Relaxed surfaces of K2RbVSe3S (Pnma)

Miller indices refer to the conventional cell with roughly a = 9.6 Å, b = 10.6 Å, c = 9.4 Å. A slab's termination, or an adsorbate's site, needn't be the most stable one. Unless it was free, the lattice is the bulk crystal's, which may come from another functional.

A (011) slab (16 K, 8 Rb, 8 S, 24 Se and 8 V atoms), relaxed in r2SCAN+rVV10:
64
Lattice="9.6095 0 0 0 14.1968 0 0 0 29.6848" pbc="T T F"
Se 7.991 1.763 8.063
Se 6.423 8.862 8.063
Rb 1.293 3.346 8.987
Rb 3.512 10.444 8.987
Se 4.79 3.353 9.141
Se 0.014 10.451 9.141
K 4.505 0.068 9.764
V 6.912 2.747 9.767
K 0.3 7.166 9.764
V 7.502 9.846 9.767
K 5.485 6.473 10.13
K 8.929 13.571 10.13
Se 8.079 4.564 10.526
Se 6.335 11.662 10.526
S 1.889 1.126 11.2
S 2.916 8.225 11.2
S 6.773 1.347 11.399
S 7.641 8.445 11.399
Se 1.646 5.021 12.21
Se 3.159 12.12 12.21
K 4.325 3.091 12.442
K 0.48 10.189 12.442
V 2.77 6.875 12.863
V 2.035 13.974 12.863
K 9.17 2.553 13.061
K 5.244 9.652 13.061
Se 4.865 6.29 13.549
Se 9.549 13.388 13.549
Rb 8.246 6.231 13.727
Rb 6.168 13.33 13.727
Se 3.107 0.795 14.59
Se 1.697 7.893 14.59
Se 6.502 2.538 15.095
Se 7.912 9.637 15.095
Rb 3.442 4.2 15.958
Rb 1.363 11.298 15.958
Se 0.06 4.142 16.135
Se 4.744 11.24 16.135
K 0.439 0.78 16.624
K 4.365 7.878 16.624
V 7.575 3.556 16.822
V 6.84 10.655 16.822
K 5.284 0.242 17.243
K 9.13 7.341 17.243
Se 6.451 5.41 17.474
Se 7.963 12.509 17.474
S 2.836 1.986 18.286
S 1.969 9.085 18.286
S 7.72 2.207 18.485
S 6.694 9.305 18.485
Se 3.275 5.867 19.159
Se 1.53 12.966 19.159
K 0.68 3.958 19.555
K 4.124 11.057 19.555
V 2.698 0.586 19.918
K 5.105 3.265 19.921
V 2.107 7.684 19.918
K 9.309 10.363 19.921
Se 9.595 7.079 20.544
Se 4.819 14.177 20.544
Rb 6.097 7.086 20.698
Rb 8.317 14.184 20.698
Se 1.618 1.57 21.622
Se 3.186 8.668 21.622

A (011) slab with H added as an adsorbate (1 H, 16 K, 8 Rb, 8 S, 24 Se and 8 V atoms, net moment 1 μB), relaxed in r2SCAN+rVV10 with the first 32 atoms held:
65
Lattice="9.6095 0 0 0 14.1968 0 0 0 29.6848" pbc="T T F"
Se 7.991 1.763 6.813
Se 6.423 8.862 6.813
Rb 1.293 3.346 7.737
Rb 3.512 10.444 7.737
Se 4.79 3.353 7.891
Se 0.014 10.451 7.891
K 4.505 0.068 8.514
V 6.912 2.747 8.517
K 0.3 7.166 8.514
V 7.502 9.846 8.517
K 5.485 6.473 8.88
K 8.929 13.571 8.88
Se 8.079 4.564 9.276
Se 6.335 11.662 9.276
S 1.889 1.126 9.95
S 2.916 8.225 9.95
S 6.773 1.347 10.149
S 7.641 8.445 10.149
Se 1.646 5.021 10.96
Se 3.159 12.12 10.96
K 4.325 3.091 11.192
K 0.48 10.189 11.192
V 2.77 6.875 11.613
V 2.035 13.974 11.613
K 9.17 2.553 11.811
K 5.244 9.652 11.811
Se 4.865 6.29 12.299
Se 9.549 13.388 12.299
Rb 8.246 6.231 12.477
Rb 6.168 13.33 12.477
Se 3.107 0.795 13.34
Se 1.697 7.893 13.34
Se 6.502 2.55 13.83
Se 7.91 9.643 13.837
Rb 3.444 4.205 14.717
Rb 1.352 11.261 14.744
Se 0.067 4.141 14.88
Se 4.736 11.25 14.856
K 0.437 0.771 15.366
K 4.315 7.882 15.41
V 7.577 3.563 15.557
V 6.826 10.663 15.551
K 5.279 0.263 15.979
K 9.151 7.368 15.993
Se 6.463 5.424 16.203
Se 7.945 12.516 16.219
S 2.82 1.979 17.043
S 1.993 9.113 17.145
S 7.713 2.205 17.217
S 6.664 9.316 17.218
Se 1.52 12.969 17.931
Se 3.268 5.81 17.964
K 4.169 11.141 18.228
K 0.641 3.935 18.31
K 5.115 3.252 18.648
V 2.687 0.59 18.681
V 2.005 7.572 18.716
K 9.269 10.367 18.65
Se 4.817 14.187 19.3
Rb 8.309 -0.001 19.437
Rb 6.08 7.09 19.388
Se 9.472 7.064 19.36
Se 1.609 1.575 20.386
Se 3.143 8.861 20.436
H 3.127 7.946 21.589

A (011) slab with H added as an adsorbate (1 H, 16 K, 8 Rb, 8 S, 24 Se and 8 V atoms, net moment 1 μB), relaxed in r2SCAN+rVV10 with the first 32 atoms held:
65
Lattice="9.6095 0 0 0 14.1968 0 0 0 29.6848" pbc="T T F"
Se 7.991 1.763 6.813
Se 6.423 8.862 6.813
Rb 1.293 3.346 7.737
Rb 3.512 10.444 7.737
Se 4.79 3.353 7.891
Se 0.014 10.451 7.891
K 4.505 0.068 8.514
V 6.912 2.747 8.517
K 0.3 7.166 8.514
V 7.502 9.846 8.517
K 5.485 6.473 8.88
K 8.929 13.571 8.88
Se 8.079 4.564 9.276
Se 6.335 11.662 9.276
S 1.889 1.126 9.95
S 2.916 8.225 9.95
S 6.773 1.347 10.149
S 7.641 8.445 10.149
Se 1.646 5.021 10.96
Se 3.159 12.12 10.96
K 4.325 3.091 11.192
K 0.48 10.189 11.192
V 2.77 6.875 11.613
V 2.035 13.974 11.613
K 9.17 2.553 11.811
K 5.244 9.652 11.811
Se 4.865 6.29 12.299
Se 9.549 13.388 12.299
Rb 8.246 6.231 12.477
Rb 6.168 13.33 12.477
Se 3.107 0.795 13.34
Se 1.697 7.893 13.34
Se 6.493 2.558 13.836
Se 7.913 9.649 13.842
Rb 3.449 4.225 14.715
Rb 1.362 11.277 14.739
Se 0.065 4.142 14.866
Se 4.754 11.233 14.899
K 0.44 0.774 15.362
K 4.307 7.899 15.429
V 7.575 3.57 15.558
V 6.85 10.65 15.582
K 9.15 7.344 15.943
K 5.29 0.245 15.988
Se 6.473 5.433 16.22
Se 7.962 12.513 16.231
S 2.849 1.988 17.012
S 1.852 9.083 17.079
S 7.72 2.215 17.219
S 6.728 9.293 17.249
Se 3.268 5.835 17.94
Se 1.516 13.004 17.918
K 0.68 3.937 18.226
K 4.094 11.072 18.278
V 2.697 0.616 18.665
K 5.113 3.277 18.652
K 9.313 10.449 18.713
V 2.216 7.713 18.771
Se 4.812 -0.001 19.297
Se 9.5 7.126 19.445
Rb 8.31 0.025 19.452
Rb 6.006 7.122 19.49
Se 1.615 1.635 20.353
Se 3.216 8.804 20.476
H 0.195 6.438 20.708

A (011) slab with H added as an adsorbate (1 H, 16 K, 8 Rb, 8 S, 24 Se and 8 V atoms, net moment 1 μB), relaxed in r2SCAN+rVV10 with the first 32 atoms held:
65
Lattice="9.6095 0 0 0 14.1968 0 0 0 29.6848" pbc="T T F"
Se 7.991 1.763 6.813
Se 6.423 8.862 6.813
Rb 1.293 3.346 7.737
Rb 3.512 10.444 7.737
Se 4.79 3.353 7.891
Se 0.014 10.451 7.891
K 4.505 0.068 8.514
V 6.912 2.747 8.517
K 0.3 7.166 8.514
V 7.502 9.846 8.517
K 5.485 6.473 8.88
K 8.929 13.571 8.88
Se 8.079 4.564 9.276
Se 6.335 11.662 9.276
S 1.889 1.126 9.95
S 2.916 8.225 9.95
S 6.773 1.347 10.149
S 7.641 8.445 10.149
Se 1.646 5.021 10.96
Se 3.159 12.12 10.96
K 4.325 3.091 11.192
K 0.48 10.189 11.192
V 2.77 6.875 11.613
V 2.035 13.974 11.613
K 9.17 2.553 11.811
K 5.244 9.652 11.811
Se 4.865 6.29 12.299
Se 9.549 13.388 12.299
Rb 8.246 6.231 12.477
Rb 6.168 13.33 12.477
Se 3.107 0.795 13.34
Se 1.697 7.893 13.34
Se 6.486 2.464 13.877
Se 7.895 9.656 13.87
Rb 3.526 4.212 14.742
Rb 1.339 11.287 14.695
Se 0.14 4.159 14.885
Se 4.715 11.236 14.883
K 0.458 0.774 15.32
K 4.399 7.849 15.406
V 7.636 3.589 15.512
V 6.815 10.694 15.58
K 5.157 0.211 15.993
K 9.092 7.347 16.018
Se 7.916 12.578 16.207
Se 6.474 5.368 16.437
S 2.773 1.999 17.043
S 1.952 9.104 17.037
S 7.729 2.153 17.331
S 6.678 9.368 17.261
Se 1.492 12.975 17.892
Se 3.261 5.924 17.955
K 0.73 4.045 18.299
K 4.094 11.082 18.305
H 7.723 3.043 18.353
V 2.621 0.602 18.676
K 4.946 3.301 18.73
V 2.086 7.736 18.696
K 9.299 10.374 18.665
Se 4.742 0.018 19.333
Se 9.579 7.121 19.331
Rb 6.079 7.137 19.473
Rb 8.262 14.049 19.512
Se 1.494 1.584 20.354
Se 3.163 8.741 20.392

A (011) slab (16 K, 8 Rb, 8 S, 24 Se and 8 V atoms), relaxed in HSE06+D4 with the first 32 atoms held:
64
Lattice="9.6095 0 0 0 14.1968 0 0 0 29.6848" pbc="T T F"
Se 7.991 1.763 6.813
Se 6.423 8.862 6.813
Rb 1.293 3.346 7.737
Rb 3.512 10.444 7.737
Se 4.79 3.353 7.891
Se 0.014 10.451 7.891
K 4.505 0.068 8.514
V 6.912 2.747 8.517
K 0.3 7.166 8.514
V 7.502 9.846 8.517
K 5.485 6.473 8.88
K 8.929 13.571 8.88
Se 8.079 4.564 9.276
Se 6.335 11.662 9.276
S 1.889 1.126 9.95
S 2.916 8.225 9.95
S 6.773 1.347 10.149
S 7.641 8.445 10.149
Se 1.646 5.021 10.96
Se 3.159 12.12 10.96
K 4.325 3.091 11.192
K 0.48 10.189 11.192
V 2.77 6.875 11.613
V 2.035 13.974 11.613
K 9.17 2.553 11.811
K 5.244 9.652 11.811
Se 4.865 6.29 12.299
Se 9.549 13.388 12.299
Rb 8.246 6.231 12.477
Rb 6.168 13.33 12.477
Se 3.107 0.795 13.34
Se 1.697 7.893 13.34
Se 6.507 2.542 13.882
Se 7.907 9.641 13.882
Rb 3.441 4.199 14.741
Rb 1.364 11.298 14.741
Se 0.042 4.152 14.905
Se 4.763 11.251 14.905
K 0.44 0.794 15.393
K 4.365 7.892 15.393
V 7.574 3.561 15.59
V 6.84 10.66 15.59
K 5.293 0.242 16.028
K 9.121 7.34 16.028
Se 6.449 5.396 16.24
Se 7.965 12.495 16.24
S 2.837 1.974 17.07
S 1.968 9.072 17.07
S 7.73 2.227 17.244
S 6.685 9.325 17.244
Se 3.282 5.881 17.939
Se 1.522 12.98 17.939
K 0.691 3.962 18.337
K 4.113 11.061 18.337
V 2.692 0.583 18.689
K 5.108 3.261 18.697
V 2.113 7.682 18.689
K 9.306 10.359 18.697
Se 0.01 7.077 19.317
Se 4.795 14.175 19.317
Rb 8.321 0.017 19.467
Rb 6.094 7.115 19.467
Se 1.63 1.56 20.387
Se 3.175 8.658 20.387

A (011) slab with H added as an adsorbate (1 H, 16 K, 8 Rb, 8 S, 24 Se and 8 V atoms, net moment 1 μB), relaxed in HSE06+D4 with the first 32 atoms held:
65
Lattice="9.6095 0 0 0 14.1968 0 0 0 29.6848" pbc="T T F"
Se 7.991 1.763 6.813
Se 6.423 8.862 6.813
Rb 1.293 3.346 7.737
Rb 3.512 10.444 7.737
Se 4.79 3.353 7.891
Se 0.014 10.451 7.891
K 4.505 0.068 8.514
V 6.912 2.747 8.517
K 0.3 7.166 8.514
V 7.502 9.846 8.517
K 5.485 6.473 8.88
K 8.929 13.571 8.88
Se 8.079 4.564 9.276
Se 6.335 11.662 9.276
S 1.889 1.126 9.95
S 2.916 8.225 9.95
S 6.773 1.347 10.149
S 7.641 8.445 10.149
Se 1.646 5.021 10.96
Se 3.159 12.12 10.96
K 4.325 3.091 11.192
K 0.48 10.189 11.192
V 2.77 6.875 11.613
V 2.035 13.974 11.613
K 9.17 2.553 11.811
K 5.244 9.652 11.811
Se 4.865 6.29 12.299
Se 9.549 13.388 12.299
Rb 8.246 6.231 12.477
Rb 6.168 13.33 12.477
Se 3.107 0.795 13.34
Se 1.697 7.893 13.34
Se 6.507 2.561 13.863
Se 7.906 9.655 13.873
Rb 3.442 4.209 14.742
Rb 1.353 11.261 14.771
Se 0.051 4.15 14.892
Se 4.753 11.261 14.867
K 0.436 0.785 15.377
K 4.306 7.899 15.43
V 7.576 3.577 15.571
V 6.826 10.675 15.568
K 5.283 0.27 16.001
K 9.147 7.373 16.018
Se 6.463 5.421 16.212
Se 7.943 12.511 16.234
S 2.815 1.975 17.067
S 7.716 2.233 17.221
S 1.989 9.115 17.177
S 6.656 9.343 17.223
Se 1.511 12.991 17.948
Se 3.277 5.827 17.991
K 4.162 11.157 18.243
K 0.647 3.945 18.337
V 2.681 0.596 18.691
K 5.109 3.256 18.663
V 1.999 7.572 18.736
K 9.272 10.369 18.675
Se 4.795 14.195 19.312
Rb 6.079 7.127 19.408
Se 9.474 7.066 19.379
Rb 8.308 0.032 19.45
Se 1.619 1.574 20.391
Se 3.123 8.871 20.455
H 3.087 7.948 21.597
